Relaxed structures from a DFT study of the reaction CH3* + H* → CH4(g) (recombinative desorption) at the two atoms of one dimer (Ge-CH3 and Ge-H) on otherwise H-covered Si(001)-2×1

They can include metastable forms and reference structures, such as a clean host or a free molecule. Learned potentials proposed many of the starting structures, and made any amorphous part.

A slab (CGe2H50Si110), relaxed in r2SCAN+rVV10 with the first 64 atoms held:
163
Lattice="15.3748 0 0 0 15.3748 0 0 0 25" pbc="T T F"
H 1.922 0.789 6
H 5.766 0.789 6
H 9.609 0.789 6
H 13.453 0.789 6
H 1.922 3.055 6
H 5.766 3.055 6
H 9.609 3.055 6
H 13.453 3.055 6
H 1.922 4.633 6
H 5.766 4.633 6
H 9.609 4.633 6
H 13.453 4.633 6
H 1.922 6.899 6
H 5.766 6.899 6
H 9.609 6.899 6
H 13.453 6.899 6
H 1.922 8.476 6
H 5.766 8.476 6
H 9.609 8.476 6
H 13.453 8.476 6
H 1.922 10.742 6
H 5.766 10.742 6
H 9.609 10.742 6
H 13.453 10.742 6
H 1.922 12.32 6
H 5.766 12.32 6
H 9.609 12.32 6
H 13.453 12.32 6
H 1.922 14.586 6
H 5.766 14.586 6
H 9.609 14.586 6
H 13.453 14.586 6
Si 1.922 1.922 6.968
Si 5.766 1.922 6.968
Si 9.609 1.922 6.968
Si 13.453 1.922 6.968
Si 1.922 5.766 6.968
Si 5.766 5.766 6.968
Si 9.609 5.766 6.968
Si 13.453 5.766 6.968
Si 1.922 9.609 6.968
Si 5.766 9.609 6.968
Si 9.609 9.609 6.968
Si 13.453 9.609 6.968
Si 1.922 13.453 6.968
Si 5.766 13.453 6.968
Si 9.609 13.453 6.968
Si 13.453 13.453 6.968
Si 0 1.922 8.327
Si 3.844 1.922 8.327
Si 7.687 1.922 8.327
Si 11.531 1.922 8.327
Si 0 5.766 8.327
Si 3.844 5.766 8.327
Si 7.687 5.766 8.327
Si 11.531 5.766 8.327
Si 0 9.609 8.327
Si 3.844 9.609 8.327
Si 7.687 9.609 8.327
Si 11.531 9.609 8.327
Si 0 13.453 8.327
Si 3.844 13.453 8.327
Si 7.687 13.453 8.327
Si 11.531 13.453 8.327
Si 3.876 0 9.683
Si 7.654 0 9.683
Si 11.564 0 9.683
Si 15.342 0 9.684
Si 3.876 3.843 9.682
Si 7.655 3.844 9.684
Si 11.563 3.843 9.684
Si 15.342 3.843 9.683
Si 3.878 7.687 9.685
Si 7.657 7.687 9.686
Si 11.562 7.687 9.686
Si 15.341 7.687 9.685
Si 3.876 11.532 9.682
Si 7.655 11.531 9.684
Si 11.563 11.531 9.684
Si 15.342 11.532 9.683
Si 1.922 0 10.958
Si 9.609 0 10.955
Si 1.922 3.843 10.957
Si 9.609 3.846 10.96
Si 1.922 7.687 10.958
Si 9.61 7.687 10.966
Si 1.922 11.531 10.957
Si 9.609 11.529 10.96
Si 5.765 0 11.124
Si 13.454 0 11.125
Si 5.764 3.841 11.122
Si 13.454 3.842 11.123
Si 5.768 7.687 11.128
Si 13.451 7.687 11.129
Si 5.764 11.533 11.122
Si 13.454 11.533 11.123
Si 1.922 1.922 12.274
Si 9.609 1.921 12.272
Si 1.922 5.765 12.273
Si 9.61 5.765 12.283
Si 1.922 9.609 12.273
Si 9.61 9.61 12.283
Si 1.922 13.453 12.274
Si 9.609 13.454 12.272
Si 5.765 1.921 12.525
Si 13.453 1.921 12.526
Si 5.765 5.76 12.524
Si 13.455 5.761 12.526
Si 5.766 9.614 12.524
Si 13.455 9.614 12.526
Si 5.765 13.454 12.526
Si 13.453 13.454 12.526
Si 0.109 1.922 13.767
Si 3.735 1.921 13.767
Si 7.796 1.916 13.764
Si 11.422 1.916 13.765
Si 7.791 5.748 13.766
Si 11.428 5.744 13.769
Si 0.11 5.764 13.767
Si 3.736 5.764 13.765
Si 0.11 9.61 13.767
Si 3.736 9.611 13.765
Si 7.791 9.626 13.767
Si 11.428 9.631 13.769
Si 0.109 13.453 13.767
Si 3.735 13.453 13.767
Si 7.796 13.458 13.764
Si 11.422 13.458 13.765
Si 0.718 0 14.987
Si 3.126 0 14.986
Si 8.405 0 14.986
Si 10.813 0 14.986
Si 0.718 3.843 14.987
Si 3.126 3.843 14.986
Si 8.404 3.832 14.985
Si 10.813 3.831 14.989
Si 0.717 7.687 14.985
Si 3.126 7.687 14.982
Ge 10.843 7.687 15.032
Si 0.718 11.531 14.987
Si 3.127 11.531 14.986
Si 8.404 11.543 14.986
Si 10.813 11.544 14.989
Ge 8.348 7.687 15.059
H 0.183 0 16.381
H 3.662 0 16.38
H 7.868 -0.001 16.379
H 11.35 0 16.379
H 0.183 3.843 16.381
H 3.663 3.844 16.38
H 7.869 3.828 16.38
H 11.348 3.83 16.383
H 0.186 7.687 16.38
H 3.66 7.688 16.378
H 0.183 11.531 16.381
H 3.663 11.531 16.38
H 7.869 11.547 16.381
H 11.348 11.545 16.383
H 11.413 7.688 16.46
H 6.526 7.695 16.835
C 7.615 7.685 16.883
H 7.944 6.79 17.41
H 7.959 8.568 17.419
